Relaxed structures from a DFT study of Y on Al's site in GaAlAs2 (P-4m2)

They can include metastable forms and reference structures, such as a clean host or a free molecule. Learned potentials proposed many of the starting structures, and made any amorphous part.

A periodic cell (Al11As24Ga12Y), relaxed in r2SCAN:
48
Lattice="-4.0142 -8.0284 -5.6691 4.0142 -8.0284 5.6691 -8.0284 4.0142 5.6691" pbc="T T T"
Al -6.068 -6.04 -2.871
Y -1.999 -6.013 -2.803
As -2.041 -12.058 -1.461
As -5.99 -4.04 -1.465
As -6.015 -8.016 -1.415
As -2.008 -8.221 -1.251
As -1.994 -3.808 -1.249
Ga -0.043 -12.025 -0.054
Ga -7.989 -4.052 -0.056
Ga -8.028 -8.022 -0.004
Ga -4.054 -8.068 0.071
Ga 0.04 -8.063 0.057
Ga -4.049 -3.969 0.057
Ga 0.048 -3.951 0.067
As -0.177 -14.062 1.276
As -7.839 -2.009 1.269
As 0.006 -10.079 1.442
As -8.014 -6.019 1.419
As -4.007 -6.015 1.428
As 0.018 -6.008 1.406
As -4.049 -10.074 1.469
As -3.989 -1.971 1.469
As 0.031 -1.95 1.465
Al -2.01 -10.038 2.833
Al 2.003 -10.02 2.834
Al -10.01 -6.035 2.846
Al -6.013 -6.022 2.835
Al -1.981 -5.997 2.811
Al -5.989 -1.991 2.848
Al -6.053 -10.057 2.857
Al -1.976 -1.995 2.858
As -6.034 -12.064 4.25
As -6.032 -8.031 4.236
As -1.977 -8.004 4.196
As 1.97 -8.016 4.203
As -6.027 -4.015 4.24
As -2.011 -4.011 4.242
As -6.03 0.016 4.252
Ga 3.967 -8.059 5.61
Ga -3.98 -8.003 5.602
Ga -0.006 -8.029 5.668
Ga -4.02 -4.017 5.664
Ga -0.01 -4.015 5.667
As -4.033 -6.033 7.073
As -0.051 -6.024 7.081
As -4.017 -2.008 7.078
Al -2.04 -6.023 8.495
Al -6.019 -2.006 8.487

A periodic cell (Al11As24Ga12Y, charge +2), relaxed in r2SCAN:
48
Lattice="-4.0142 -8.0284 -5.6691 4.0142 -8.0284 5.6691 -8.0284 4.0142 5.6691" pbc="T T T"
Al -6.062 -6.003 -2.884
Y -2.06 -5.998 -2.373
As -6.023 -8.016 -1.45
As -2.01 -12.117 -1.421
As -6.044 -4.012 -1.417
As -2.012 -8.465 -1.221
As -2.01 -3.54 -1.195
Ga -4.08 -8.095 0.03
Ga -8.049 -4.001 -0.002
Ga -4.083 -3.937 0.045
As -0.066 -14.044 1.388
As -8 -6.043 1.382
As -3.999 -6.023 1.387
As -0.018 -6.025 1.366
As -8.02 -1.998 1.414
As 0.02 -1.954 1.449
As -4.048 -10.099 1.458
As -0.01 -10.081 1.453
As -4.03 -1.928 1.466
Al -6.062 -10.041 2.833
Al -2.027 -10.032 2.834
Al -9.996 -6.139 2.755
Al -6.016 -6.032 2.806
Al -2.001 -6.026 2.802
Al -6.045 -1.993 2.83
Al -1.993 -1.998 2.821
As -6.036 -12.044 4.247
As -6.023 -8.03 4.231
As -2.024 -8.018 4.229
As 1.997 -7.957 4.249
As -6.015 -4.024 4.217
As -1.997 -4.014 4.202
As -6.03 0.025 4.236
Ga -8.022 -8.032 5.633
Ga -4.024 -8.036 5.649
Ga -0.023 -8.006 5.635
Ga -3.997 -4.005 5.611
Ga -0.015 -4.026 5.633
Ga -4.01 -0.003 5.623
Ga -7.974 -4.077 5.678
Ga -7.974 0.063 5.7
As -4.006 -5.996 7.039
As -4.012 -2.011 7.047
As -0.045 -6.015 7.082
Al -6.001 -5.898 8.413
Al -6.02 -2.006 8.418
Al -2.039 -6.004 8.486
Ga -4.017 -3.998 11.309

A periodic cell (Al11As24Ga12Y, charge -2), relaxed in r2SCAN:
48
Lattice="-4.0142 -8.0284 -5.6691 4.0142 -8.0284 5.6691 -8.0284 4.0142 5.6691" pbc="T T T"
Y -2.274 -5.995 -3.014
Al -6.108 -6.08 -2.856
Al -2.037 -10.141 -2.758
As -5.989 -4.047 -1.469
As -1.862 -12.066 -1.351
As -6.047 -8.042 -1.385
As -2.022 -8.167 -1.337
As -2.023 -3.877 -1.28
Ga -3.924 -12.066 -0.082
Ga -7.99 -4.034 -0.051
Ga -0.027 -8.003 0.016
Ga -4.022 -8.075 0.051
Ga -4.021 -3.968 0.06
Ga -0.008 -3.959 0.064
As -0.488 -14.063 1.079
As -7.9 -2.004 1.278
As -4.051 -10.1 1.43
As -0.045 -9.967 1.408
As -8.066 -6.01 1.425
As -4.018 -6.014 1.423
As 0.015 -5.994 1.396
As -4.015 -1.96 1.465
As 0.012 -1.962 1.453
Al 1.921 -10.071 2.81
Al -6.054 -10.047 2.83
Al -2.013 -10.044 2.807
Al -6.035 -6.009 2.811
Al -1.982 -5.995 2.803
Al -6.037 -1.988 2.827
Al 1.965 -5.948 2.885
Al -1.995 -2.006 2.853
As -6.053 -12.053 4.245
As -5.943 -8.013 4.156
As -1.922 -8.01 4.177
As 1.978 -8.047 4.157
As -6.054 -4.002 4.232
As -6.07 0.018 4.249
As -2.009 -4.017 4.25
Ga 3.927 -8.084 5.617
Ga -3.918 -8.014 5.564
Ga 0.039 -8.009 5.659
Ga -4.031 -4.009 5.661
Ga -4.052 -0.004 5.69
Ga -6.972 -8.024 6.392
As -4.082 -6.023 7.056
As -0.099 -6.016 7.09
As -4.066 -2.016 7.1
Al -2.093 -6.017 8.478

A periodic cell (Al11As24Ga12Y, charge -2, atomic moments summing to 0.8 μB), relaxed in r2SCAN:
48
Lattice="-4.0142 -8.0284 -5.6691 4.0142 -8.0284 5.6691 -8.0284 4.0142 5.6691" pbc="T T T"
Al -6.087 -6.039 -2.873
Y -2.107 -6.012 -2.887
As -2.044 -12.032 -1.492
As -5.962 -4.046 -1.461
As -5.998 -8.011 -1.41
As -1.972 -8.177 -1.236
As -1.963 -3.85 -1.243
Ga -0.048 -12.023 -0.064
Ga -3.999 -12.047 0.017
Ga -8.01 -8.014 0.017
Ga -7.96 -4.038 -0.031
Ga -4.012 -8.06 0.089
Ga 0.06 -8.077 0.1
Ga -4 -3.974 0.085
Ga 0.063 -3.945 0.102
As -0.294 -14.07 1.189
As -7.858 -2.007 1.287
As -0.001 -10.113 1.444
As -8.027 -6.012 1.426
As -4.018 -6.015 1.443
As 0.014 -6.008 1.404
As -4.05 -10.075 1.464
As -4.005 -1.959 1.469
As 0.022 -1.925 1.464
Al -2.007 -10.055 2.83
Al 1.994 -10.076 2.839
Al -6.018 -6.016 2.84
Al -1.978 -5.996 2.809
Al -6.048 -10.053 2.85
Al -10.019 -5.978 2.855
Al -6.002 -1.988 2.851
Al -1.981 -1.982 2.853
As -6.023 -12.06 4.242
As -6.023 -8.03 4.231
As -1.972 -8.012 4.18
As 1.97 -8.042 4.167
As -6.02 -4.011 4.248
As -1.991 -4.006 4.236
As -6.021 0.017 4.259
Ga -3.958 -8.016 5.626
Ga 0.011 -8.029 5.669
Ga -3.998 -4.021 5.675
As -4.049 -6.035 7.073
As -0.077 -6.032 7.081
As -4.022 -2.008 7.078
Al -2.055 -6.024 8.495
Al -6.026 -2.004 8.48
Ga -4.062 -4.057 11.262

A periodic cell (Al11As24Ga12Y, charge -4, atomic moments summing to 0.8 μB), relaxed in r2SCAN:
48
Lattice="-4.0142 -8.0284 -5.6691 4.0142 -8.0284 5.6691 -8.0284 4.0142 5.6691" pbc="T T T"
Y -2.687 -6.095 -3.19
Al -2.044 -10.076 -2.78
Al -5.928 -6.061 -2.773
As -1.897 -12.032 -1.401
As -6.032 -8.068 -1.358
As -1.988 -8.086 -1.39
As -5.987 -4.015 -1.422
As -2.005 -4.02 -1.41
Ga -3.911 -12.099 -0.026
Ga -3.959 -8.078 0.033
Ga -8.048 -8.025 0.048
Ga -0.014 -7.998 0.013
Ga -3.953 -3.962 0.004
Ga -0.058 -3.968 0.038
Ga -7.968 -3.94 0.037
Ga -0.012 -0.039 -0.017
As -0.781 -13.964 0.766
As -4.034 -10.11 1.443
As -0.037 -9.98 1.391
As -8.052 -5.99 1.438
As -3.993 -5.998 1.387
As 0.021 -5.992 1.404
As -8.056 -1.961 1.448
As -4.02 -1.974 1.473
As -0.019 -1.978 1.452
Al -1.997 -10.056 2.823
Al 1.924 -10.113 2.813
Al -6.023 -10.049 2.848
Al -5.993 -5.982 2.793
Al -1.981 -6.004 2.813
Al -6.054 -1.968 2.825
Al 1.969 -5.98 2.903
Al -2.013 -2.015 2.875
As -5.893 -7.987 4.143
As 2.011 -8.097 4.158
As -1.902 -8.02 4.201
As -6.023 -3.989 4.235
As -6.002 -12.049 4.259
As -1.992 -4.028 4.273
As -6.059 0.027 4.271
Ga -3.897 -8.054 5.626
Ga 0.086 -8.008 5.689
Ga -4.011 -4.013 5.694
Ga -7.086 -8.062 6.297
As -4.065 -6.036 7.084
As -4.053 -2.008 7.134
As -0.019 -6.037 7.167
Al -2.052 -6.006 8.494

A periodic cell (Al11As24Ga12Y, charge -3, atomic moments summing to 0.4 μB), relaxed in r2SCAN:
48
Lattice="-4.0142 -8.0284 -5.6691 4.0142 -8.0284 5.6691 -8.0284 4.0142 5.6691" pbc="T T T"
Y -2.42 -6.055 -3.103
Al -6.093 -6.08 -2.853
Al -2.054 -10.099 -2.767
As -5.993 -4.052 -1.459
As -1.901 -12.048 -1.385
As -6.024 -8.049 -1.385
As -2.01 -8.131 -1.345
As -2.026 -3.95 -1.34
Ga -0.021 -8.005 0.028
Ga -7.989 -4.018 -0.02
Ga -4.008 -3.975 0.04
Ga -0.04 -3.969 0.048
Ga -0.043 -0.031 -0.002
Ga -3.98 -8.083 0.071
As -0.619 -13.979 0.957
As -7.961 -2.001 1.317
As -4.056 -10.123 1.438
As -0.049 -9.984 1.401
As -8.074 -6.009 1.43
As -4.021 -6 1.419
As 0.011 -5.994 1.396
As -0.009 -1.972 1.447
As -4.03 -1.972 1.452
Al -6.05 -10.055 2.834
Al -2.011 -10.061 2.808
Al 1.914 -10.085 2.818
Al -6.032 -6 2.806
Al -1.987 -5.999 2.802
Al -6.056 -1.998 2.82
Al -2.01 -2.012 2.849
Al 1.963 -5.961 2.882
As -5.932 -8.008 4.15
As 2.018 -8.062 4.16
As -1.899 -8.02 4.169
As -6.054 -4.003 4.237
As -6.073 0.016 4.244
As -6.043 -12.049 4.254
As -2.025 -4.022 4.253
Ga -3.896 -8.034 5.571
Ga 0.071 -4.046 5.594
Ga 0.075 -8.009 5.663
Ga -4.038 -4.012 5.679
Ga -4.044 0.004 5.685
Ga -6.98 -8.029 6.389
As -4.095 -6.032 7.059
As -0.109 -6.016 7.105
As -4.064 -2.007 7.1
Al -2.107 -6.003 8.484

A periodic cell (Al11As24Ga12Y, charge -1, atomic moments summing to 0.4 μB), relaxed in r2SCAN:
48
Lattice="-4.0142 -8.0284 -5.6691 4.0142 -8.0284 5.6691 -8.0284 4.0142 5.6691" pbc="T T T"
Al -6.082 -6.042 -2.876
Y -2.07 -5.892 -2.84
As -2.048 -12.024 -1.47
As -5.97 -4.047 -1.47
As -6.017 -8.019 -1.416
As -1.966 -8.141 -1.298
As -1.992 -3.753 -1.174
Ga -0.057 -12.038 -0.056
Ga -4.008 -12.043 0.015
Ga -4.015 -8.05 0.039
Ga -7.962 -4.058 -0.044
Ga -4.044 -3.968 0.1
Ga 0.054 -3.954 0.105
As -0.249 -14.085 1.224
As -7.855 -2.026 1.29
As 0.001 -10.105 1.445
As -8.017 -6.039 1.419
As -4.016 -6.027 1.444
As 0.02 -6.013 1.415
As -4.036 -10.051 1.451
As -4.008 -1.954 1.48
As 0.034 -1.945 1.47
Al -6.038 -10.054 2.842
Al -2.006 -10.053 2.83
Al 1.998 -10.047 2.838
Al -10.005 -5.998 2.848
Al -6.018 -6.038 2.843
Al -1.978 -6 2.814
Al -1.979 -1.998 2.849
Al -6.004 -1.996 2.857
As -6.016 -12.069 4.226
As -6.035 -8.046 4.243
As -1.986 -8.016 4.193
As 1.975 -8.016 4.175
As -6.007 -4.023 4.238
As -1.99 -4.011 4.232
As -6.04 0.008 4.265
Ga -3.984 -8.04 5.623
Ga 0.003 -8.028 5.655
Ga -7.97 -4.061 5.73
Ga -3.99 -4.035 5.673
Ga -4.019 -0.01 5.673
As -4.048 -6.06 7.075
As -0.069 -6.035 7.082
As -4.016 -2.016 7.082
Al -2.054 -6.038 8.491
Al -6.016 -1.98 8.487
Ga -4.049 -4.065 11.254

A periodic cell (Al23As48Ga24Y), relaxed in r2SCAN:
96
Lattice="8.0284 0 -11.3381 4.0142 12.0426 -5.6691 8.0284 4.0142 11.3381" pbc="T T T"
Al 10.053 10.037 -14.167
As 10.04 8.029 -12.756
As 10.042 12.047 -12.758
As 14.053 11.832 -12.61
Ga 8.033 8.028 -11.333
Ga 12.041 8.026 -11.33
Ga 8.033 12.042 -11.339
Ga 12.018 12.004 -11.285
As 7.811 2.009 -10.071
As 8.035 6.024 -9.91
As 12.036 6.019 -9.911
As 8.025 10.037 -9.918
As 12.035 10.005 -9.881
As 16.05 14.042 -9.924
Y 10.03 2.005 -8.51
Al 6.028 6.024 -8.499
Al 10.036 6.087 -8.485
Al 6.022 10.037 -8.504
Al 10.03 10.036 -8.506
Al 14.059 10.032 -8.49
As 6.029 4.014 -7.088
As 6.026 8.032 -7.088
As 14.051 8.027 -7.079
As 10.034 8.074 -7.072
As 6.025 12.043 -7.091
As 10.065 12.038 -7.127
As 14.06 12.046 -7.089
As 10.042 4.223 -6.941
Ga 4.026 4.009 -5.661
Ga 4.02 8.03 -5.666
Ga 8.028 8.042 -5.663
Ga 12.046 8.039 -5.659
Ga 8.07 12.02 -5.716
Ga 16.068 12.045 -5.668
Ga 12.049 12.055 -5.677
Ga 8.005 4.057 -5.617
Ga 12.075 4.056 -5.613
As 12.034 10.056 -4.256
As 16.088 14.057 -4.252
As 4.022 2.004 -4.243
As 8.033 2.009 -4.248
As 4.012 6.021 -4.249
As 8.02 6.06 -4.216
As 12.069 6.056 -4.204
As 4.024 10.038 -4.247
As 8.028 10.048 -4.242
As 16.058 10.039 -4.248
As 12.109 14.052 -4.243
Al 14.039 10.067 -2.856
Al 2.017 2.01 -2.831
Al 6.028 2.011 -2.841
Al 10.037 2.008 -2.833
Al 2.008 6.024 -2.835
Al 6.017 6.024 -2.838
Al 10.041 6.033 -2.822
Al 14.072 6.04 -2.812
Al 6.024 9.973 -2.821
Al 10.035 10.045 -2.834
Al 10.11 14.053 -2.84
Al 14.097 14.054 -2.829
As 6.053 4.027 -1.454
As 14.022 3.99 -1.462
As 2.011 4.02 -1.421
As 10.035 4.018 -1.424
As 6.017 7.988 -1.406
As 10.028 8.041 -1.416
As 14.025 8.073 -1.449
As 10.037 12.047 -1.416
As 14.057 12.05 -1.416
Ga 4.056 4.046 -0.046
Ga 8.033 4.013 0.003
Ga 12.04 4.021 -0.005
Ga 8.026 8.023 0.011
Ga 12.035 8.036 0.001
Ga 16.021 8.068 -0.046
Ga 12.047 12.042 0.001
Ga 8.058 11.995 0.052
As 4.23 2.012 1.281
As 8.008 6.016 1.426
As 11.983 6.026 1.42
As 12.052 10.036 1.427
As 12.046 14.05 1.419
As 8.061 10.002 1.47
Al 6.01 6.022 2.842
Al 10.001 6.021 2.844
Al 13.982 6.024 2.823
Al 10.027 14.029 2.812
Al 10.064 10.02 2.865
As 6.023 4.016 4.254
As 10.039 4.015 4.253
As 10.044 8.018 4.268
As 10.044 12.042 4.252
Ga 12.003 16.025 5.615
Ga 8.032 4.018 5.673
Ga 8.031 8.028 5.678
As 8.038 6.023 7.101

A periodic cell (Al11As24Ga12Y), relaxed in HSE06:
48
Lattice="-4.0142 -8.0284 -5.6691 4.0142 -8.0284 5.6691 -8.0284 4.0142 5.6691" pbc="T T T"
Al -6.07 -6.04 -2.868
Y -2 -6.012 -2.807
As -2.042 -12.059 -1.458
As -5.989 -4.042 -1.46
As -6.019 -8.02 -1.415
As -2.005 -8.237 -1.243
As -1.993 -3.789 -1.243
Ga -0.044 -12.021 -0.057
Ga -7.991 -4.05 -0.059
Ga -8.029 -8.026 0.001
Ga -4.054 -8.066 0.068
Ga 0.039 -8.066 0.063
Ga -4.046 -3.97 0.061
Ga 0.047 -3.952 0.067
As -0.196 -14.059 1.262
As -7.819 -2.009 1.26
As 0.008 -10.08 1.445
As -8.018 -6.017 1.417
As -4.009 -6.017 1.43
As 0.014 -6.007 1.407
As -4.044 -10.071 1.462
As -3.985 -1.968 1.461
As 0.031 -1.955 1.464
Al -2.01 -10.043 2.833
Al 2.004 -10.009 2.837
Al -10.013 -6.042 2.847
Al -6.017 -6.021 2.835
Al -1.984 -5.999 2.814
Al -5.979 -1.992 2.845
Al -6.046 -10.054 2.852
Al -1.978 -1.996 2.855
As -6.036 -12.062 4.244
As -6.029 -8.031 4.235
As -1.981 -8.009 4.194
As 1.976 -8.011 4.206
As -6.029 -4.014 4.243
As -2.008 -4.01 4.242
As -6.029 0.013 4.253
Ga 3.969 -8.061 5.613
Ga -3.978 -8.002 5.604
Ga -0.007 -8.024 5.664
Ga -4.018 -4.015 5.662
Ga -0.01 -4.019 5.672
As -4.033 -6.029 7.073
As -0.051 -6.027 7.085
As -4.018 -2.011 7.083
Al -2.041 -6.025 8.495
Al -6.023 -2.004 8.489

A periodic cell (Al11As24Ga12Y, charge -2), relaxed in HSE06:
48
Lattice="-4.0142 -8.0284 -5.6691 4.0142 -8.0284 5.6691 -8.0284 4.0142 5.6691" pbc="T T T"
Y -2.259 -5.994 -3.002
Al -6.111 -6.081 -2.86
Al -2.038 -10.156 -2.75
As -5.985 -4.052 -1.468
As -6.051 -8.04 -1.386
As -1.827 -12.069 -1.321
As -2.025 -8.173 -1.34
As -2.026 -3.863 -1.282
Ga -3.917 -12.066 -0.087
Ga -7.989 -4.039 -0.054
Ga -4.029 -8.074 0.047
Ga -0.027 -7.997 0.014
Ga -4.026 -3.963 0.064
Ga -0.004 -3.957 0.057
As -0.465 -14.076 1.098
As -7.898 -2.004 1.274
As -4.052 -10.099 1.424
As -0.062 -9.968 1.403
As -8.071 -6.008 1.43
As -4.022 -6.014 1.42
As 0.014 -5.988 1.402
As -4.018 -1.956 1.466
As 0.012 -1.966 1.458
Al -6.053 -10.052 2.827
Al 1.911 -10.066 2.799
Al -2.025 -10.047 2.812
Al -6.038 -6.007 2.807
Al -1.988 -5.995 2.803
Al -6.036 -1.988 2.829
Al 1.968 -5.937 2.892
Al -1.999 -2.005 2.853
As -5.95 -8.015 4.15
As -6.049 -12.055 4.245
As -1.923 -8.011 4.176
As 1.978 -8.041 4.152
As -6.049 -4.005 4.232
As -6.062 0.023 4.244
As -2.006 -4.017 4.251
Ga 3.928 -8.09 5.61
Ga -3.925 -8.015 5.559
Ga 0.04 -8.009 5.655
Ga -4.031 -4.01 5.665
Ga -4.05 -0.001 5.695
Ga -6.977 -8.026 6.391
As -4.089 -6.031 7.053
As -0.099 -6.013 7.083
As -4.066 -2.015 7.102
Al -2.095 -6.013 8.473

A periodic cell (Al11As24Ga12Y, charge -4), relaxed in HSE06:
48
Lattice="-4.0142 -8.0284 -5.6691 4.0142 -8.0284 5.6691 -8.0284 4.0142 5.6691" pbc="T T T"
Y -2.684 -6.1 -3.191
Al -2.043 -10.079 -2.779
Al -5.927 -6.061 -2.773
As -1.874 -12.023 -1.383
As -6.032 -8.07 -1.358
As -1.987 -8.086 -1.389
As -5.988 -4.017 -1.419
As -2.002 -4.029 -1.419
Ga -3.901 -12.101 -0.027
Ga -3.963 -8.071 0.031
Ga -8.055 -8.028 0.042
Ga -0.015 -7.993 0.014
Ga -3.953 -3.971 0
Ga -0.058 -3.965 0.037
Ga -7.971 -3.933 0.042
As -0.772 -13.966 0.765
As -4.036 -10.106 1.436
As -0.05 -9.983 1.385
As -8.056 -5.99 1.433
As -3.993 -6 1.393
As 0.024 -5.988 1.412
As -8.068 -1.955 1.459
As -4.021 -1.975 1.46
As -0.02 -1.974 1.454
Al -6.026 -10.054 2.845
Al -2.004 -10.058 2.825
Al 1.915 -10.118 2.808
Al -5.998 -5.983 2.79
Al -1.982 -6.004 2.819
Al -6.053 -1.972 2.821
Al 1.969 -5.971 2.919
Al -2.019 -2.016 2.873
As -5.893 -7.99 4.14
As 2.012 -8.098 4.156
As -1.901 -8.024 4.204
As -6.025 -3.992 4.234
As -5.998 -12.05 4.261
As -1.986 -4.026 4.278
As -6.061 0.026 4.264
Ga -3.901 -8.053 5.628
Ga -8.042 3.97 5.641
Ga 0.091 -7.999 5.688
Ga -4.013 -4.012 5.693
Ga -7.068 -8.061 6.308
As -4.07 -6.035 7.084
As -4.059 -2.009 7.135
As -0.012 -6.033 7.167
Al -2.05 -6.004 8.489

A periodic cell (Al11As24Ga12Y, charge -3, net moment 1 μB), relaxed in HSE06:
48
Lattice="-4.0142 -8.0284 -5.6691 4.0142 -8.0284 5.6691 -8.0284 4.0142 5.6691" pbc="T T T"
Y -2.416 -6.058 -3.097
Al -6.091 -6.085 -2.855
Al -2.054 -10.11 -2.758
As -5.989 -4.058 -1.461
As -1.863 -12.048 -1.355
As -6.026 -8.048 -1.38
As -2.014 -8.135 -1.341
As -2.025 -3.944 -1.345
Ga -0.02 -7.999 0.025
Ga -7.984 -4.015 -0.017
Ga -4.008 -3.973 0.04
Ga -0.036 -3.963 0.045
Ga -0.048 -0.042 -0.019
Ga -3.987 -8.082 0.075
As -0.605 -13.994 0.961
As -7.964 -1.99 1.315
As -4.06 -10.124 1.435
As -0.065 -9.985 1.393
As -8.078 -6.007 1.433
As -4.024 -5.999 1.417
As 0.015 -5.987 1.4
As -4.028 -1.969 1.452
As -0.008 -1.969 1.452
Al -6.053 -10.06 2.832
Al -2.021 -10.064 2.812
Al 1.901 -10.083 2.81
Al -6.035 -5.999 2.802
Al -1.99 -5.999 2.799
Al -6.056 -1.995 2.817
Al 1.967 -5.95 2.892
Al -2.013 -2.01 2.851
As -5.938 -8.011 4.144
As 2.01 -8.057 4.156
As -1.903 -8.019 4.166
As -6.052 -4.002 4.231
As -6.066 0.018 4.242
As -6.035 -12.05 4.257
As -2.018 -4.023 4.254
Ga -3.904 -8.026 5.565
Ga 0.082 -4.05 5.591
Ga 0.071 -8.008 5.661
Ga -4.038 -4.016 5.675
Ga -4.042 0.002 5.692
Ga -6.987 -8.032 6.387
As -4.102 -6.033 7.061
As -0.103 -6.016 7.103
As -4.067 -2.013 7.101
Al -2.106 -6.001 8.481

A periodic cell (Al11As24Ga12Y, charge -1, net moment 1 μB), relaxed in HSE06:
48
Lattice="-4.0142 -8.0284 -5.6691 4.0142 -8.0284 5.6691 -8.0284 4.0142 5.6691" pbc="T T T"
Al -6.077 -6.039 -2.875
Y -2.076 -5.901 -2.835
As -2.04 -12.026 -1.464
As -5.962 -4.045 -1.465
As -6.017 -8.024 -1.424
As -1.973 -8.136 -1.3
As -1.988 -3.775 -1.188
Ga -4.008 -12.047 0.017
Ga -0.049 -12.039 -0.047
Ga -4.021 -8.058 0.039
Ga -7.955 -4.058 -0.038
Ga -4.035 -3.964 0.103
Ga 0.052 -3.953 0.103
As -0.233 -14.086 1.236
As -7.872 -2.026 1.298
As 0.002 -10.099 1.447
As -8.018 -6.037 1.426
As -4.01 -6.03 1.436
As 0.024 -6.017 1.41
As -4.041 -10.057 1.455
As -4.011 -1.948 1.484
As 0.038 -1.937 1.465
Al -6.044 -10.057 2.842
Al -2.007 -10.053 2.83
Al 2.002 -10.059 2.835
Al -6.012 -6.035 2.839
Al -1.975 -5.992 2.808
Al -1.977 -2.005 2.843
Al -10.009 -5.999 2.852
Al -6.011 -1.996 2.855
As -6.009 -12.065 4.238
As -6.036 -8.045 4.238
As -1.995 -8.008 4.185
As 1.966 -8.024 4.167
As -6.006 -4.023 4.242
As -1.991 -4.01 4.239
As -6.044 0.012 4.259
Ga -3.989 -8.041 5.625
Ga -0.007 -8.029 5.649
Ga -7.976 -4.06 5.725
Ga -3.989 -4.033 5.679
Ga -4.021 -0.002 5.669
As -4.042 -6.06 7.076
As -0.065 -6.039 7.084
As -4.019 -2.008 7.077
Al -2.05 -6.029 8.493
Al -6.015 -1.982 8.489
Ga -4.053 -4.058 11.248

A periodic cell (Al11As24Ga12Y), relaxed in DD-RSH-CAM:
48
Lattice="-4.0142 -8.0284 -5.6691 4.0142 -8.0284 5.6691 -8.0284 4.0142 5.6691" pbc="T T T"
Al -6.074 -6.041 -2.868
Y -1.999 -6.012 -2.805
As -2.041 -12.059 -1.463
As -5.991 -4.042 -1.467
As -6.017 -8.019 -1.419
As -2.006 -8.241 -1.247
As -1.992 -3.787 -1.246
Ga -0.044 -12.021 -0.056
Ga -7.991 -4.053 -0.058
Ga -8.03 -8.024 -0.002
Ga -4.055 -8.068 0.071
Ga 0.041 -8.065 0.062
Ga -4.048 -3.968 0.059
Ga 0.048 -3.953 0.069
As -0.198 -14.061 1.27
As -7.817 -2.008 1.263
As 0.008 -10.079 1.448
As -8.017 -6.019 1.425
As -4.009 -6.015 1.431
As 0.014 -6.008 1.413
As -4.045 -10.073 1.471
As -3.984 -1.97 1.47
As 0.031 -1.952 1.467
Al -2.009 -10.042 2.833
Al 2.002 -10.008 2.835
Al -10.013 -6.044 2.845
Al -6.014 -6.021 2.836
Al -1.985 -5.998 2.813
Al -5.98 -1.992 2.847
Al -6.049 -10.055 2.853
Al -1.975 -1.996 2.856
As -6.034 -12.062 4.241
As -6.031 -8.032 4.23
As -1.979 -8.008 4.189
As 1.973 -8.01 4.2
As -6.026 -4.014 4.238
As -2.01 -4.01 4.237
As -6.031 0.013 4.247
Ga 3.968 -8.06 5.611
Ga -3.979 -8 5.602
Ga -0.007 -8.027 5.665
Ga -4.018 -4.017 5.664
Ga -0.01 -4.017 5.67
As -4.034 -6.032 7.081
As -0.053 -6.025 7.086
As -4.017 -2.008 7.084
Al -2.04 -6.024 8.496
Al -6.021 -2.004 8.487

A periodic cell (Al11As24Ga12Y, charge -2), relaxed in DD-RSH-CAM:
48
Lattice="-4.0142 -8.0284 -5.6691 4.0142 -8.0284 5.6691 -8.0284 4.0142 5.6691" pbc="T T T"
Y -2.264 -6.008 -2.995
Al -6.115 -6.079 -2.857
Al -2.036 -10.163 -2.748
As -5.985 -4.052 -1.472
As -6.048 -8.039 -1.39
As -1.798 -12.067 -1.313
As -2.024 -8.182 -1.342
As -2.026 -3.866 -1.291
Ga -3.904 -12.066 -0.091
Ga -7.988 -4.042 -0.05
Ga -4.029 -8.076 0.049
Ga -0.024 -7.995 0.012
Ga -4.026 -3.96 0.064
Ga -0.003 -3.957 0.059
As -0.471 -14.067 1.099
As -7.904 -2.002 1.281
As -4.054 -10.104 1.429
As -0.07 -9.969 1.403
As -8.074 -6.011 1.437
As -4.021 -6.012 1.422
As 0.019 -5.989 1.411
As -4.018 -1.956 1.476
As 0.015 -1.96 1.462
Al -6.058 -10.056 2.823
Al 1.905 -10.065 2.798
Al -2.029 -10.047 2.814
Al -6.038 -6.004 2.803
Al -1.988 -5.995 2.803
Al -6.039 -1.987 2.83
Al 1.974 -5.93 2.897
Al -1.996 -2.005 2.854
As -5.957 -8.016 4.135
As 1.977 -8.038 4.145
As -6.045 -12.055 4.241
As -1.923 -8.011 4.173
As -6.045 -4.005 4.227
As -2.002 -4.017 4.249
As -6.064 0.024 4.238
Ga 3.931 -8.086 5.607
Ga -3.932 -8.014 5.558
Ga 0.04 -8.01 5.656
Ga -4.028 -4.012 5.666
Ga -4.05 0.001 5.692
Ga -6.984 -8.024 6.379
As -4.094 -6.034 7.061
As -0.1 -6.01 7.085
As -4.069 -2.013 7.103
Al -2.096 -6.013 8.472

A periodic cell (Al11As24Ga12Y, charge -4), relaxed in DD-RSH-CAM:
48
Lattice="-4.0142 -8.0284 -5.6691 4.0142 -8.0284 5.6691 -8.0284 4.0142 5.6691" pbc="T T T"
Y -2.69 -6.11 -3.188
Al -2.04 -10.081 -2.777
Al -5.943 -6.063 -2.768
As -1.848 -12.02 -1.378
As -6.029 -8.073 -1.36
As -1.983 -8.087 -1.395
As -5.99 -4.015 -1.423
As -1.996 -4.037 -1.433
Ga -3.89 -12.101 -0.031
Ga -3.959 -8.071 0.031
Ga -8.057 -8.025 0.039
Ga -0.01 -7.99 0.013
Ga -3.948 -3.969 -0.005
Ga -0.057 -3.966 0.037
Ga -7.97 -3.933 0.047
As -0.785 -13.961 0.773
As -4.037 -10.108 1.439
As -0.056 -9.984 1.386
As -8.056 -5.991 1.439
As -3.992 -5.997 1.394
As 0.028 -5.989 1.421
As -8.079 -1.954 1.47
As -4.021 -1.979 1.467
As -0.018 -1.972 1.458
Al -6.029 -10.055 2.843
Al -2.008 -10.056 2.827
Al 1.911 -10.118 2.808
Al -5.996 -5.979 2.787
Al -1.982 -6.004 2.821
Al -6.056 -1.972 2.82
Al 1.974 -5.966 2.924
Al -2.018 -2.018 2.873
As 2.013 -8.096 4.15
As -5.896 -7.989 4.127
As -1.9 -8.024 4.202
As -6.019 -3.991 4.23
As -5.994 -12.048 4.259
As -1.982 -4.026 4.276
As -6.064 0.026 4.257
Ga -3.905 -8.056 5.628
Ga -8.04 3.973 5.64
Ga 0.094 -8 5.69
Ga -4.01 -4.014 5.695
Ga -7.077 -8.059 6.294
As -4.074 -6.039 7.09
As -4.061 -2.005 7.135
As -0.018 -6.031 7.17
Al -2.054 -6.002 8.491
